Relaxed crystal structures

Mn3CoRu4 (P-3m1), relaxed in r2SCAN:
{"group": "P-3m1", "cell": {"a": 2.709, "c": 16.666}, "sites": [["Co", "1a", 0, 0, 0], ["Mn", "1b", 0, 0, 0.5], ["Mn", "2c", 0, 0, 0.2464], ["Ru", "2d", "1/3", "2/3", 0.122], ["Ru", "2d", "1/3", "2/3", 0.6263]]}

Mn6CoIr (I4/mmm), relaxed in r2SCAN:
{"group": "I4/mmm", "cell": {"a": 5.52, "c": 7.072}, "sites": [["Mn", "4c", 0, 0.5, 0], ["Mn", "8f", 0.25, 0.25, 0.25], ["Co", "2a", 0, 0, 0], ["Ir", "2b", 0, 0, 0.5]]}

Mn2Ir (P-1), relaxed in r2SCAN:
{"group": "P-1", "cell": {"a": 2.766, "b": 4.581, "c": 7.027, "alpha": 73.07, "beta": 78.86, "gamma": 89.13}, "sites": [["Mn", "2i", 0.0731, 0.2505, 0.3394], ["Mn", "2i", 0.2433, 0.7491, 0.0083], ["Ir", "2i", 0.422, 0.2446, 0.675]]}

Mn6CoIr2 (C2/m), relaxed in r2SCAN:
{"group": "C2/m", "cell": {"a": 12.728, "b": 3.018, "c": 6.726, "beta": 110.05}, "sites": [["Co", "2a", 0, 0, 0], ["Mn", "4i", 0.3342, 0, -0.0083], ["Ir", "4i", 0.8783, 0, 0.333], ["Mn", "4i", 0.2081, 0, 0.3376], ["Mn", "4i", 0.5437, 0, 0.3204]]}

Mn6CoOs2 (C2/m), relaxed in r2SCAN:
{"group": "C2/m", "cell": {"a": 12.734, "b": 2.978, "c": 6.686, "beta": 110.09}, "sites": [["Co", "2a", 0, 0, 0], ["Mn", "4i", 0.3337, 0, -0.0075], ["Os", "4i", 0.881, 0, 0.3375], ["Mn", "4i", 0.2104, 0, 0.3393], ["Mn", "4i", 0.5431, 0, 0.3185]]}

Mn3CoIr4 (P-3m1), relaxed in r2SCAN:
{"group": "P-3m1", "cell": {"a": 2.745, "c": 16.743}, "sites": [["Co", "1a", 0, 0, 0], ["Mn", "1b", 0, 0, 0.5], ["Mn", "2c", 0, 0, 0.2478], ["Ir", "2d", "1/3", "2/3", 0.1228], ["Ir", "2d", "1/3", "2/3", 0.626]]}

Mn4CoIr3 (P63/mmc), relaxed in r2SCAN:
{"group": "P6_3/mmc", "cell": {"a": 5.452, "c": 8.396}, "sites": [["Mn", "2a", 0, 0, 0], ["Mn", "6g", 0.5, 0, 0], ["Co", "2d", "1/3", "2/3", 0.75], ["Ir", "6h", 0.1675, 0.335, 0.25]]}

Mn2CoAl3 (C2/m), relaxed in r2SCAN:
{"group": "C2/m", "cell": {"a": 7.502, "b": 4.055, "c": 5.144, "beta": 95.62}, "sites": [["Mn", "4i", 0.3417, 0, 0.6543], ["Co", "2a", 0, 0, 0], ["Al", "2c", 0, 0, 0.5], ["Al", "4i", 0.3311, 0, 0.1496]]}

Hf2Mn3Co (R-3m), relaxed in r2SCAN:
{"group": "R-3m", "cell": {"a": 5.146, "c": 12.048}, "sites": [["Hf", "6c", 0, 0, 0.3751], ["Co", "3a", 0, 0, 0], ["Mn", "9d", 0.5, 0, 0.5]]}
